Relaxed structures: Na(110) on Mg-ended KMgF3(001) (cubic perovskite structure)

The metal film is strained to fit the substrate, and the learned potential PET-MAD placed it. DFT then relaxed the substrate's upper half and the film's two nearest planes, with the rest of the film rigid.

The interface (54 F, 18 K, 18 Mg and 32 Na atoms), relaxed in r2SCAN+rVV10:
122
Lattice="3.9621 3.9621 0 -11.8864 11.8864 0 0 0 32.4639" pbc="T T F"
F -1.981 1.981 5.5
F 1.981 1.981 5.5
F -5.943 5.943 5.5
F -1.981 5.943 5.5
F -9.906 9.905 5.5
F -5.943 9.905 5.5
K 0 0 5.567
K -3.962 3.962 5.567
K 0.001 3.962 5.567
K -7.924 7.924 5.567
K -3.962 7.924 5.567
K -7.924 11.886 5.567
Mg -1.981 1.981 7.466
F 0 1.981 7.494
Mg 1.981 1.981 7.466
F -1.981 3.962 7.494
F 1.981 3.962 7.494
Mg -5.943 5.943 7.466
F -3.962 5.943 7.494
Mg -1.981 5.943 7.466
F 0 5.943 7.494
F -5.943 7.924 7.494
F -1.981 7.924 7.494
Mg -9.905 9.905 7.466
F -7.924 9.905 7.494
Mg -5.943 9.905 7.466
F -3.962 9.905 7.494
F -9.905 11.886 7.494
F -5.943 11.887 7.494
F -7.924 13.867 7.494
K 0 0 9.465
F -1.981 1.981 9.465
F 1.981 1.981 9.465
K -3.962 3.962 9.465
K 0 3.962 9.465
F -5.943 5.943 9.465
F -1.981 5.943 9.465
K -7.924 7.924 9.465
K -3.962 7.924 9.465
F -9.905 9.905 9.465
F -5.943 9.905 9.465
K -7.924 11.886 9.465
F -0.009 1.983 11.444
Mg -1.973 5.945 11.437
Mg 1.981 5.94 11.44
Mg -5.936 5.951 11.439
Mg -5.942 9.914 11.437
F -9.904 11.878 11.441
Mg -5.947 13.869 11.439
Mg 1.972 1.973 11.451
F -1.99 3.971 11.456
F 1.973 3.958 11.475
F -3.957 5.954 11.466
F -0.003 5.95 11.454
F -5.933 7.93 11.464
F -1.979 7.934 11.466
F -7.917 9.897 11.456
F -3.954 9.909 11.466
F -5.937 11.885 11.456
F -7.928 13.86 11.474
F -2.005 2.026 13.42
K -3.945 3.961 13.412
F -5.92 5.969 13.441
F -1.976 5.977 13.432
K -7.927 7.943 13.412
K -3.945 7.942 13.413
F -9.863 9.892 13.419
F -5.912 9.91 13.432
F -9.968 13.798 13.433
K 0.004 3.933 13.465
K 3.95 3.954 13.475
K -7.954 11.892 13.463
F 1.96 3.963 15.281
F -7.926 13.845 15.284
Mg 1.983 1.988 15.418
F -2.087 3.983 15.42
Mg 1.976 5.921 15.374
Mg -5.921 5.968 15.389
Mg -1.952 5.953 15.377
F -7.906 9.802 15.419
Mg -5.936 9.935 15.377
Mg -5.968 13.861 15.371
F -0.026 1.999 15.508
F -3.945 5.98 15.505
F -0.01 5.968 15.524
F -5.912 7.943 15.505
F -1.983 7.953 15.468
F -3.936 9.902 15.469
F -9.892 11.859 15.539
F -5.916 11.878 15.509
Na -3.834 4.307 17.299
Na -7.599 8.057 17.289
Na -3.819 8.072 17.33
Na -9.914 11.473 18.134
Na -0.461 2.013 18.199
Na -0.134 5.191 18.188
Na -6.721 11.768 18.201
Na 2.77 2.797 18.828
Na -5.527 6.396 20.114
Na -2.067 6.986 20.714
Na -4.935 9.848 20.73
Na -2.477 3.548 20.785
Na -8.386 9.451 20.767
Na 0.629 0.654 21.247
Na 1.002 4.137 21.296
Na -7.791 12.922 21.298
Na -0.914 2.101 23.982
Na 2.553 2.596 23.982
Na -3.886 5.073 23.982
Na -0.419 5.568 23.982
Na -6.857 8.044 23.982
Na -3.39 8.539 23.982
Na -9.829 11.016 23.982
Na -6.362 11.511 23.982
Na 0.572 0.615 26.959
Na -2.4 3.587 26.959
Na 1.067 4.082 26.959
Na -5.372 6.558 26.959
Na -1.905 7.054 26.959
Na -8.343 9.53 26.959
Na -4.876 10.025 26.959
Na -7.848 12.997 26.959

The strained film alone (32 Na atoms), relaxed in r2SCAN+rVV10:
32
Lattice="3.9621 3.9621 0 -11.8864 11.8864 0 0 0 32.4639" pbc="T T F"
Na -0.924 2.018 18.013
Na -3.947 4.974 17.964
Na -6.951 7.976 17.965
Na -3.469 8.454 18.015
Na -9.908 11.001 18.015
Na 2.512 2.552 18.101
Na -0.448 5.466 18.051
Na -6.46 11.477 18.052
Na -5.411 6.515 20.941
Na 0.538 0.58 20.995
Na -2.434 3.548 20.959
Na 1.039 4.045 21.026
Na -1.942 7.011 20.977
Na -8.38 9.493 20.96
Na -4.916 9.984 20.978
Na -7.883 12.967 21.026
Na -0.914 2.101 23.982
Na 2.553 2.596 23.982
Na -3.886 5.073 23.982
Na -0.419 5.568 23.982
Na -6.857 8.044 23.982
Na -3.39 8.539 23.982
Na -9.829 11.016 23.982
Na -6.362 11.511 23.982
Na 0.572 0.615 26.959
Na -2.4 3.587 26.959
Na 1.067 4.082 26.959
Na -5.372 6.558 26.959
Na -1.905 7.054 26.959
Na -8.343 9.53 26.959
Na -4.876 10.025 26.959
Na -7.848 12.997 26.959

The substrate's slab alone (54 F, 18 K and 18 Mg atoms), relaxed in r2SCAN+rVV10:
90
Lattice="3.9621 3.9621 0 -11.8864 11.8864 0 0 0 32.4639" pbc="T T F"
F -1.981 1.981 5.5
F 1.981 1.981 5.5
F -5.943 5.943 5.5
F -1.981 5.943 5.5
F -9.906 9.905 5.5
F -5.943 9.905 5.5
K 0 0 5.567
K -3.962 3.962 5.567
K 0.001 3.962 5.567
K -7.924 7.924 5.567
K -3.962 7.924 5.567
K -7.924 11.886 5.567
Mg -1.981 1.981 7.466
F 0 1.981 7.494
Mg 1.981 1.981 7.466
F -1.981 3.962 7.494
F 1.981 3.962 7.494
Mg -5.943 5.943 7.466
F -3.962 5.943 7.494
Mg -1.981 5.943 7.466
F 0 5.943 7.494
F -5.943 7.924 7.494
F -1.981 7.924 7.494
Mg -9.905 9.905 7.466
F -7.924 9.905 7.494
Mg -5.943 9.905 7.466
F -3.962 9.905 7.494
F -9.905 11.886 7.494
F -5.943 11.887 7.494
F -7.924 13.867 7.494
K 0 0 9.465
F -1.981 1.981 9.465
F 1.981 1.981 9.465
K -3.962 3.962 9.465
K 0 3.962 9.465
F -5.943 5.943 9.465
F -1.981 5.943 9.465
K -7.924 7.924 9.465
K -3.962 7.924 9.465
F -9.905 9.905 9.465
F -5.943 9.905 9.465
K -7.924 11.886 9.465
Mg -1.981 1.981 11.44
Mg 1.981 1.981 11.44
Mg -5.943 5.943 11.44
Mg -1.981 5.943 11.44
Mg -9.905 9.905 11.44
Mg -5.943 9.905 11.44
F 0 1.981 11.456
F -1.981 3.962 11.456
F 1.981 3.962 11.456
F -3.962 5.943 11.456
F 0 5.943 11.456
F -5.943 7.924 11.456
F -1.981 7.924 11.456
F -7.924 9.905 11.456
F -3.962 9.905 11.456
F -9.905 11.886 11.456
F -5.943 11.886 11.456
F -7.924 13.867 11.456
F -1.981 1.981 13.423
F 1.981 1.981 13.423
F -5.943 5.943 13.423
F -1.981 5.943 13.423
F -9.905 9.905 13.423
F -5.943 9.905 13.423
K 0 0 13.481
K -3.962 3.962 13.481
K 0 3.962 13.481
K -7.924 7.924 13.481
K -3.962 7.924 13.481
K -7.924 11.886 13.481
Mg -1.981 1.981 15.359
Mg 1.981 1.981 15.359
Mg -5.943 5.943 15.359
Mg -1.981 5.943 15.359
Mg -9.905 9.905 15.359
Mg -5.943 9.905 15.359
F 0 1.981 15.472
F -1.981 3.962 15.472
F 1.981 3.962 15.472
F -3.962 5.943 15.472
F 0 5.943 15.472
F -5.943 7.924 15.472
F -1.981 7.924 15.472
F -7.924 9.905 15.472
F -3.962 9.905 15.472
F -9.905 11.886 15.472
F -5.943 11.886 15.472
F -7.924 13.867 15.472

The strained film alone (32 Na atoms), relaxed in r2SCAN+rVV10:
32
Lattice="3.9621 3.9621 0 -11.8864 11.8864 0 0 0 32.4639" pbc="T T F"
Na -1.132 2.046 17.642
Na 2.335 2.541 17.642
Na -4.103 5.018 17.642
Na -0.637 5.513 17.642
Na -7.075 7.989 17.642
Na -3.608 8.485 17.642
Na -10.047 10.961 17.642
Na -6.58 11.456 17.642
Na 0.354 0.56 20.619
Na -2.618 3.532 20.619
Na 0.849 4.027 20.619
Na -5.589 6.503 20.619
Na -2.122 6.999 20.619
Na -8.561 9.475 20.619
Na -5.094 9.97 20.619
Na -8.066 12.942 20.619
Na -1.132 2.046 23.595
Na 2.335 2.541 23.595
Na -4.103 5.018 23.595
Na -0.637 5.513 23.595
Na -7.075 7.989 23.595
Na -3.608 8.485 23.595
Na -10.047 10.961 23.595
Na -6.58 11.456 23.595
Na 0.354 0.56 26.571
Na -2.618 3.532 26.571
Na 0.849 4.027 26.571
Na -5.589 6.503 26.571
Na -2.122 6.999 26.571
Na -8.561 9.475 26.571
Na -5.094 9.97 26.571
Na -8.066 12.942 26.571
